Relaxed structures from a DFT study of RhCl adsorbed on Rh(111) precovered with 9.9 O per nm²

They can include metastable forms and reference structures, such as a clean host or a free molecule. Learned potentials proposed many of the starting structures, and made any amorphous part.

A slab (ClO10Rh65), relaxed in rev-vdW-DF2 with the first 32 atoms held:
76
Lattice="10.7803 0 0 -5.3901 9.336 0 0 0 22.5" pbc="T T F"
Rh 0 1.556 6
Rh 2.695 1.556 6
Rh 5.39 1.556 6
Rh 8.085 1.556 6
Rh -1.347 3.89 6
Rh 1.347 3.89 6
Rh 4.043 3.89 6
Rh 6.738 3.89 6
Rh -2.695 6.224 6
Rh 0 6.224 6
Rh 2.695 6.224 6
Rh 5.39 6.224 6
Rh -4.043 8.558 6
Rh -1.348 8.558 6
Rh 1.348 8.558 6
Rh 4.043 8.558 6
Rh 1.347 0.778 8.2
Rh 4.043 0.778 8.2
Rh 6.738 0.778 8.2
Rh 9.433 0.778 8.2
Rh 0 3.112 8.2
Rh 2.695 3.112 8.2
Rh 5.39 3.112 8.2
Rh 8.085 3.112 8.2
Rh -1.347 5.446 8.2
Rh 1.347 5.446 8.2
Rh 4.043 5.446 8.2
Rh 6.738 5.446 8.2
Rh -2.695 7.78 8.2
Rh 0 7.78 8.2
Rh 2.695 7.78 8.2
Rh 5.39 7.78 8.2
Rh 0.02 0.005 10.359
Rh 2.708 -0.001 10.385
Rh 1.355 2.327 10.363
Rh 4.034 2.325 10.353
Rh 6.736 2.326 10.398
Rh 9.424 2.327 10.392
Rh 0.003 4.671 10.379
Rh 2.69 4.662 10.402
Rh 5.377 4.663 10.37
Rh 8.081 4.655 10.38
Rh -1.355 7.001 10.378
Rh 1.349 6.984 10.377
Rh 4.05 6.992 10.356
Rh 6.729 6.994 10.402
Rh 0.004 9.33 10.386
Rh 2.684 9.332 10.354
Rh 4.044 8.608 12.431
Rh -0.07 1.545 12.622
Rh 8.061 1.527 12.607
Rh 5.415 1.556 12.631
Rh -1.398 3.847 12.593
Rh 4.04 3.887 12.616
Rh 6.743 3.876 12.62
Rh 0.082 6.207 12.646
Rh 2.705 6.195 12.584
Rh -4.119 8.554 12.617
Rh 1.413 8.57 12.566
Rh 1.307 3.924 12.68
Rh -2.737 6.218 12.696
Rh 5.274 6.295 12.717
Rh -1.329 8.556 12.756
Rh 2.638 1.573 12.944
O 5.436 3.106 13.846
O -1.312 5.4 13.814
O 1.136 0.685 13.917
O 4.159 0.784 13.93
O -0.09 3.086 13.853
O 2.683 3.298 13.922
O 6.646 5.43 13.854
O -2.788 7.787 13.858
O 0.183 7.778 13.864
O 3.79 6.295 14.235
Rh 3.143 8.066 14.617
Cl 8.034 0.972 14.971

A slab (ClO10Rh65), relaxed in rev-vdW-DF2 with the first 32 atoms held:
76
Lattice="10.7803 0 0 -5.3901 9.336 0 0 0 22.5" pbc="T T F"
Rh 0 1.556 6
Rh 2.695 1.556 6
Rh 5.39 1.556 6
Rh 8.085 1.556 6
Rh -1.347 3.89 6
Rh 1.347 3.89 6
Rh 4.043 3.89 6
Rh 6.738 3.89 6
Rh -2.695 6.224 6
Rh 0 6.224 6
Rh 2.695 6.224 6
Rh 5.39 6.224 6
Rh -4.043 8.558 6
Rh -1.348 8.558 6
Rh 1.348 8.558 6
Rh 4.043 8.558 6
Rh 1.347 0.778 8.2
Rh 4.043 0.778 8.2
Rh 6.738 0.778 8.2
Rh 9.433 0.778 8.2
Rh 0 3.112 8.2
Rh 2.695 3.112 8.2
Rh 5.39 3.112 8.2
Rh 8.085 3.112 8.2
Rh -1.347 5.446 8.2
Rh 1.347 5.446 8.2
Rh 4.043 5.446 8.2
Rh 6.738 5.446 8.2
Rh -2.695 7.78 8.2
Rh 0 7.78 8.2
Rh 2.695 7.78 8.2
Rh 5.39 7.78 8.2
Rh 0.018 0.001 10.348
Rh 5.383 4.671 10.346
Rh 1.36 2.338 10.37
Rh 4.03 2.33 10.352
Rh 6.736 2.331 10.403
Rh 9.426 2.333 10.393
Rh -0.005 4.673 10.359
Rh 2.691 4.667 10.407
Rh 8.086 4.657 10.389
Rh -1.344 6.992 10.402
Rh 1.349 6.987 10.393
Rh 4.044 6.988 10.37
Rh 6.734 6.994 10.403
Rh -2.683 9.324 10.353
Rh 0.011 9.326 10.392
Rh 2.682 9.335 10.354
Rh 4.048 8.62 12.417
Rh -0.057 1.535 12.579
Rh 8.073 1.537 12.616
Rh 5.411 1.585 12.626
Rh -1.385 3.837 12.637
Rh 4.027 3.864 12.56
Rh 6.715 3.867 12.642
Rh -4.097 8.567 12.614
Rh 1.429 8.601 12.596
Rh 2.663 1.576 12.668
Rh 1.371 3.814 12.661
Rh -2.729 6.207 12.701
Rh 2.781 6.203 12.676
Rh 5.314 6.308 12.691
Rh 0.058 6.199 12.798
Rh -1.328 8.573 12.757
O 1.25 0.762 13.845
O 6.652 5.434 13.85
O 4.064 0.861 13.868
O -0.05 3.033 13.852
O 5.333 3.143 13.858
O -1.389 5.366 13.872
O 1.473 5.356 13.885
O -2.781 7.79 13.854
O 0.166 7.874 13.877
O 3.973 6.415 14.267
Rh 3.24 8.152 14.644
Cl 8.046 1.032 14.991

A slab (ClO10Rh65), relaxed in rev-vdW-DF2 with the first 32 atoms held:
76
Lattice="10.7803 0 0 -5.3901 9.336 0 0 0 22.5" pbc="T T F"
Rh 0 1.556 6
Rh 2.695 1.556 6
Rh 5.39 1.556 6
Rh 8.085 1.556 6
Rh -1.347 3.89 6
Rh 1.347 3.89 6
Rh 4.043 3.89 6
Rh 6.738 3.89 6
Rh -2.695 6.224 6
Rh 0 6.224 6
Rh 2.695 6.224 6
Rh 5.39 6.224 6
Rh -4.043 8.558 6
Rh -1.348 8.558 6
Rh 1.348 8.558 6
Rh 4.043 8.558 6
Rh 1.347 0.778 8.2
Rh 4.043 0.778 8.2
Rh 6.738 0.778 8.2
Rh 9.433 0.778 8.2
Rh 0 3.112 8.2
Rh 2.695 3.112 8.2
Rh 5.39 3.112 8.2
Rh 8.085 3.112 8.2
Rh -1.347 5.446 8.2
Rh 1.347 5.446 8.2
Rh 4.043 5.446 8.2
Rh 6.738 5.446 8.2
Rh -2.695 7.78 8.2
Rh 0 7.78 8.2
Rh 2.695 7.78 8.2
Rh 5.39 7.78 8.2
Rh 4.056 6.992 10.342
Rh 0.002 0.007 10.352
Rh 5.404 0.004 10.365
Rh 8.077 0.011 10.371
Rh 1.349 2.324 10.363
Rh 4.036 2.321 10.352
Rh 6.734 2.334 10.419
Rh 9.431 2.332 10.41
Rh 0 4.664 10.388
Rh 2.69 4.663 10.386
Rh 5.384 4.656 10.378
Rh 8.082 4.655 10.368
Rh -1.358 7.002 10.383
Rh 1.355 6.983 10.363
Rh 6.738 6.993 10.389
Rh -2.68 9.331 10.386
Rh -4.084 8.539 12.534
Rh 4.026 8.586 12.46
Rh 1.332 3.916 12.647
Rh 4.003 3.865 12.59
Rh 0.083 6.234 12.614
Rh 2.714 6.177 12.575
Rh -2.738 6.323 12.629
Rh -1.351 8.522 12.639
Rh 1.394 8.549 12.558
Rh 8.043 1.436 12.749
Rh -0.055 1.486 12.661
Rh 5.383 1.526 12.66
Rh -1.353 3.908 12.682
Rh 6.671 3.945 12.72
Rh 5.313 6.322 12.663
Rh 2.627 1.517 12.931
O 0.004 3.082 13.843
O 8.061 3.088 13.806
O -1.337 5.55 13.81
O 0.109 7.79 13.843
O 1.19 0.56 13.929
O 4.102 0.678 13.919
O 5.326 3.104 13.856
O 2.667 3.252 13.911
O 6.685 5.61 13.874
O 3.878 6.157 14.178
Rh 3.098 7.848 14.618
Cl 7.906 0.629 15.159

A slab (O10Rh64), relaxed in rev-vdW-DF2 with the first 32 atoms held:
74
Lattice="10.7803 0 0 -5.3901 9.336 0 0 0 22.5" pbc="T T F"
Rh 0 1.556 6
Rh 2.695 1.556 6
Rh 5.39 1.556 6
Rh 8.085 1.556 6
Rh -1.347 3.89 6
Rh 1.347 3.89 6
Rh 4.043 3.89 6
Rh 6.738 3.89 6
Rh -2.695 6.224 6
Rh 0 6.224 6
Rh 2.695 6.224 6
Rh 5.39 6.224 6
Rh -4.043 8.558 6
Rh -1.348 8.558 6
Rh 1.348 8.558 6
Rh 4.043 8.558 6
Rh 1.347 0.778 8.2
Rh 4.043 0.778 8.2
Rh 6.738 0.778 8.2
Rh 9.433 0.778 8.2
Rh 0 3.112 8.2
Rh 2.695 3.112 8.2
Rh 5.39 3.112 8.2
Rh 8.085 3.112 8.2
Rh -1.347 5.446 8.2
Rh 1.347 5.446 8.2
Rh 4.043 5.446 8.2
Rh 6.738 5.446 8.2
Rh -2.695 7.78 8.2
Rh 0 7.78 8.2
Rh 2.695 7.78 8.2
Rh 5.39 7.78 8.2
Rh 4.054 6.992 10.329
Rh 2.703 0.003 10.383
Rh 5.389 0.003 10.37
Rh -1.341 2.331 10.375
Rh 1.353 2.329 10.369
Rh 4.029 2.329 10.36
Rh 6.731 2.333 10.38
Rh 0.007 4.674 10.381
Rh 2.695 4.663 10.4
Rh 5.38 4.669 10.373
Rh 8.088 4.658 10.377
Rh -4.04 7.004 10.386
Rh -1.353 7.006 10.38
Rh 1.344 6.987 10.36
Rh 2.696 9.321 10.364
Rh 5.39 9.33 10.387
Rh 8.07 1.512 12.512
Rh 1.385 8.596 12.532
Rh -0.083 1.518 12.647
Rh -1.397 3.847 12.597
Rh 4.035 3.917 12.643
Rh 6.752 3.872 12.618
Rh 0.1 6.227 12.649
Rh 2.712 6.24 12.555
Rh 5.308 6.28 12.644
Rh -4.087 8.582 12.61
Rh 3.991 8.56 12.577
Rh 5.433 1.563 12.653
Rh 1.319 3.944 12.67
Rh -2.721 6.223 12.695
Rh -1.308 8.555 12.792
Rh 2.649 1.599 12.938
O -0.085 3.086 13.844
O -1.293 5.407 13.809
O 6.644 5.434 13.835
O 1.156 0.695 13.923
O 4.163 0.801 13.94
O 5.44 3.121 13.851
O 2.68 3.32 13.933
O 3.909 7.083 13.898
O -2.785 7.783 13.861
O 0.236 7.792 13.877
